Relaxed structures: Fm-3m BaO(100) on P42/nmc Zn3P2(001)

4 cells of BaO(100) on 1 of Zn3P2(001), with [01-1] along [100]; the film is strained by +2.5% and +2.5% in the plane and −1.3% along its normal. The learned potential PET-MAD placed the film on the substrate, for up to three pairs of terminations. DFT then relaxed up to 6 Å on each side of the interface, with the rest of the substrate held and the rest of the film rigid, and the same atoms of each slab alone.

The interface (28 Ba, 28 O, 32 P and 48 Zn atoms), relaxed in r2SCAN+rVV10:
136
Lattice="7.9961 0 0 0 7.9961 0 0 0 56" pbc="T T F"
Zn 3.955 2.055 6.805
Zn 3.955 5.951 6.812
P 4.019 0.007 7.449
P 3.979 4.002 7.721
Zn 2.386 0.01 9.144
Zn 5.632 7.995 9.154
Zn 5.621 3.991 9.437
Zn 2.355 3.998 9.451
P 1.954 1.931 10.331
P 6.042 1.932 10.33
P 1.967 6.073 10.321
P 6.049 6.056 10.319
Zn 3.997 2.2 11.565
Zn -0.001 2.267 11.599
Zn 0.009 5.717 11.584
Zn 4.007 5.79 11.559
Zn 1.973 7.982 12.035
Zn 6.023 7.983 12.034
P 3.998 0 13.103
P 3.998 3.998 13.117
P 0 0 13.194
P 0 3.998 13.208
Zn 2.025 3.998 14.326
Zn 5.971 3.998 14.326
Zn 3.998 1.739 14.675
Zn 3.998 6.257 14.675
Zn 0 1.738 14.776
Zn 0 6.259 14.776
P 2.03 2.03 15.982
P 5.967 2.03 15.982
P 2.03 5.967 15.982
P 5.967 5.967 15.982
Zn 1.738 0 17.189
Zn 6.259 0 17.189
Zn 1.739 3.998 17.29
Zn 6.257 3.998 17.29
Zn 3.998 2.025 17.638
Zn 3.998 5.971 17.638
P 0 0 18.77
P 3.998 0 18.756
P 3.998 3.998 18.847
P 0 3.998 18.861
Zn 0 1.973 19.979
Zn 0 6.023 19.979
Zn 2.259 0 20.328
Zn 5.737 0 20.328
Zn 2.261 3.998 20.429
Zn 5.736 3.998 20.429
P 1.969 1.969 21.635
P 6.028 1.969 21.635
P 1.969 6.028 21.635
P 6.028 6.028 21.635
Zn 3.998 2.261 22.842
Zn 3.998 5.736 22.842
Zn 0 2.259 22.943
Zn 0 5.737 22.943
Zn 1.973 0 23.291
Zn 6.023 0 23.291
P 3.998 0 24.409
P 3.995 3.997 24.413
P 7.994 3.997 24.493
P 0 7.995 24.512
Zn 2.022 3.979 25.579
Zn 5.969 3.979 25.577
Zn 3.995 1.703 26.036
Zn 3.995 6.271 26.019
Zn 7.994 1.786 26.084
Zn 7.994 6.196 26.077
P 2.054 2.034 27.306
P 5.937 2.034 27.305
P 2.055 5.956 27.297
P 5.936 5.956 27.296
Zn 1.528 7.989 28.227
Zn 6.459 7.99 28.227
Zn 1.596 3.999 28.41
Zn 6.395 3.999 28.41
P 7.992 7.99 30.03
P 7.994 3.993 30.113
Zn 7.971 1.971 31.099
Zn 7.968 6.013 31.1
Ba 2.105 3.987 32.884
Ba 5.851 3.991 32.884
Ba 2.1 7.988 32.885
Ba 5.852 7.986 32.885
O 7.94 1.959 33.029
O 7.928 6.025 33.03
O 3.949 2.003 33.1
O 3.955 5.978 33.1
Ba 7.971 1.987 35.602
O 1.956 3.991 35.553
O 5.977 3.989 35.551
Ba 7.972 5.987 35.603
O 1.968 7.987 35.554
O 5.963 7.99 35.555
Ba 3.974 1.987 35.658
Ba 3.973 5.986 35.657
O 3.969 1.989 38.346
O 7.967 1.989 38.346
Ba 1.97 3.988 38.346
Ba 5.968 3.988 38.346
O 3.969 5.987 38.346
O 7.967 5.987 38.346
Ba 1.97 7.986 38.346
Ba 5.968 7.986 38.346
Ba 3.969 1.989 41.068
Ba 7.967 1.989 41.068
O 1.97 3.988 41.068
O 5.968 3.988 41.068
Ba 3.969 5.987 41.068
Ba 7.967 5.987 41.068
O 1.97 7.986 41.068
O 5.968 7.986 41.068
O 3.969 1.989 43.789
O 7.967 1.989 43.789
Ba 1.97 3.988 43.789
Ba 5.968 3.988 43.789
O 3.969 5.987 43.789
O 7.967 5.987 43.789
Ba 1.97 7.986 43.789
Ba 5.968 7.986 43.789
Ba 3.973 1.994 46.527
Ba 7.971 1.994 46.527
Ba 3.973 5.992 46.527
Ba 7.971 5.992 46.527
O 1.956 3.991 46.583
O 5.954 3.991 46.583
O 1.956 7.989 46.583
O 5.954 7.989 46.583
O 3.96 1.978 49.084
O 7.958 1.978 49.084
O 3.96 5.976 49.084
O 7.958 5.976 49.084
Ba 1.968 3.987 49.201
Ba 5.966 3.987 49.201
Ba 1.968 7.985 49.201
Ba 5.966 7.985 49.201

The strained slab of Fm-3m BaO(100) alone (28 Ba and 28 O atoms), relaxed in r2SCAN+rVV10:
56
Lattice="7.9961 0 0 0 7.9961 0 0 0 30.24" pbc="T T F"
Ba 1.993 3.986 7
Ba 5.993 3.983 7
Ba 1.994 7.984 7
Ba 5.993 7.981 7
O 3.823 1.987 7.119
O 7.821 1.986 7.118
O 3.822 5.986 7.119
O 7.82 5.983 7.118
O 1.965 3.984 9.602
O 5.966 3.982 9.603
O 1.967 7.981 9.603
O 5.964 7.982 9.603
Ba 3.986 1.986 9.669
Ba 7.982 1.99 9.671
Ba 3.985 5.987 9.669
Ba 7.984 5.985 9.671
O 3.971 1.986 12.405
O 7.969 1.986 12.405
Ba 1.972 3.985 12.405
Ba 5.97 3.985 12.405
O 3.971 5.984 12.405
O 7.969 5.984 12.405
Ba 1.972 7.983 12.405
Ba 5.97 7.983 12.405
Ba 3.971 1.986 15.126
Ba 7.969 1.986 15.126
O 1.972 3.985 15.126
O 5.97 3.985 15.126
Ba 3.971 5.984 15.126
Ba 7.969 5.984 15.126
O 1.972 7.983 15.126
O 5.97 7.983 15.126
O 3.971 1.986 17.848
O 7.969 1.986 17.848
Ba 1.972 3.985 17.848
Ba 5.97 3.985 17.848
O 3.971 5.984 17.848
O 7.969 5.984 17.848
Ba 1.972 7.983 17.848
Ba 5.97 7.983 17.848
Ba 3.974 1.99 20.585
Ba 7.973 1.99 20.585
O 1.957 3.987 20.641
O 5.955 3.987 20.641
Ba 3.974 5.988 20.585
Ba 7.973 5.988 20.585
O 1.957 7.985 20.641
O 5.955 7.985 20.641
O 3.961 1.974 23.142
O 7.959 1.974 23.142
O 3.961 5.972 23.142
O 7.959 5.972 23.142
Ba 1.969 3.984 23.26
Ba 5.967 3.984 23.26
Ba 1.969 7.982 23.26
Ba 5.967 7.982 23.26

The interface (28 Ba, 28 O, 32 P and 48 Zn atoms), relaxed in r2SCAN+rVV10:
136
Lattice="7.9961 0 0 0 7.9961 0 0 0 53.76" pbc="T T F"
P 7.993 0.004 6.662
P 7.992 4 6.797
Zn 7.965 1.978 7.791
Zn 7.981 6.024 7.792
Zn 1.621 0.005 8.436
Zn 6.363 0.002 8.442
Zn 1.565 3.997 8.64
Zn 6.416 4 8.644
P 2.014 1.952 9.69
P 5.978 1.953 9.695
P 2.012 6.046 9.684
P 5.979 6.045 9.694
Zn 3.992 2.251 10.92
Zn 3.991 5.737 10.911
Zn 0.001 2.228 10.991
Zn 0.004 5.765 10.989
Zn 1.975 7.991 11.357
Zn 6.022 7.989 11.359
P 0 0 12.55
P 3.998 0 12.459
P 3.998 3.998 12.473
P 0 3.998 12.564
Zn 2.025 3.998 13.682
Zn 5.971 3.998 13.682
Zn 3.998 1.739 14.031
Zn 3.998 6.257 14.031
Zn 0 1.738 14.132
Zn 0 6.259 14.132
P 2.03 2.03 15.338
P 5.967 2.03 15.338
P 2.03 5.967 15.338
P 5.967 5.967 15.338
Zn 1.738 0 16.545
Zn 6.259 0 16.545
Zn 1.739 3.998 16.645
Zn 6.257 3.998 16.645
Zn 3.998 2.025 16.994
Zn 3.998 5.971 16.994
P 0 0 18.127
P 3.998 0 18.112
P 0 3.998 18.217
P 3.998 3.998 18.203
Zn 0 1.973 19.335
Zn 0 6.023 19.335
Zn 2.259 0 19.684
Zn 5.737 0 19.684
Zn 2.261 3.998 19.785
Zn 5.736 3.998 19.785
P 1.969 1.969 20.991
P 6.028 1.969 20.991
P 1.969 6.028 20.991
P 6.028 6.028 20.991
Zn 3.998 2.261 22.198
Zn 3.998 5.736 22.198
Zn 0 2.259 22.299
Zn 0 5.737 22.299
Zn 1.973 0 22.647
Zn 6.023 0 22.647
P 0.017 0 23.846
P 3.998 0 23.765
P 3.993 3.998 23.79
P 0.056 3.998 23.906
Zn 5.978 3.998 25.001
Zn 2.078 3.998 25.131
Zn 3.959 1.746 25.323
Zn 3.959 6.25 25.323
Zn 0.045 1.783 25.374
Zn 0.045 6.215 25.375
P 5.98 2.018 26.552
P 5.979 5.978 26.552
P 2.035 2.049 26.805
P 2.035 5.946 26.805
Zn 0.982 0 27.642
Zn 6.569 0 27.836
Zn 0.921 3.997 27.818
Zn 6.501 3.998 27.891
Zn 4.103 2.011 28.133
Zn 4.102 5.987 28.133
P 4.551 0 29.309
P 4.518 3.998 29.357
Ba 6.862 1.999 30.714
Ba 6.861 5.997 30.715
Ba 2.432 1.996 30.95
O 4.667 0 30.983
O 4.663 3.998 31.028
Ba 2.432 6.001 30.95
O 0.668 0 31.204
O 0.7 3.998 31.205
Ba 4.657 0.001 33.637
O 2.703 1.992 33.607
O 6.633 2.001 33.602
Ba 4.653 3.998 33.648
O 2.703 6.005 33.607
O 6.632 5.995 33.601
Ba 0.587 3.997 33.708
Ba 0.591 7.995 33.709
O 0.645 -0.001 36.378
O 4.643 -0.001 36.378
Ba 2.644 1.998 36.378
Ba 6.642 1.998 36.378
O 0.645 3.997 36.378
O 4.643 3.997 36.378
Ba 2.644 5.996 36.378
Ba 6.642 5.996 36.378
Ba 0.645 -0.001 39.1
Ba 4.643 -0.001 39.1
O 2.644 1.998 39.1
O 6.642 1.998 39.1
Ba 0.645 3.997 39.1
Ba 4.643 3.997 39.1
O 2.644 5.996 39.1
O 6.642 5.996 39.1
O 0.645 -0.001 41.822
O 4.643 -0.001 41.822
Ba 2.644 1.998 41.822
Ba 6.642 1.998 41.822
O 0.645 3.997 41.822
O 4.643 3.997 41.822
Ba 2.644 5.996 41.822
Ba 6.642 5.996 41.822
Ba 0.649 0.004 44.559
Ba 4.647 0.004 44.559
O 2.629 2.001 44.615
O 6.628 2.001 44.615
Ba 0.649 4.002 44.559
Ba 4.647 4.002 44.559
O 2.629 5.999 44.615
O 6.628 5.999 44.615
O 0.635 3.986 47.116
O 4.633 3.986 47.116
O 0.635 7.984 47.116
O 4.633 7.984 47.116
Ba 2.641 1.998 47.233
Ba 6.639 1.998 47.233
Ba 2.641 5.995 47.233
Ba 6.639 5.995 47.233
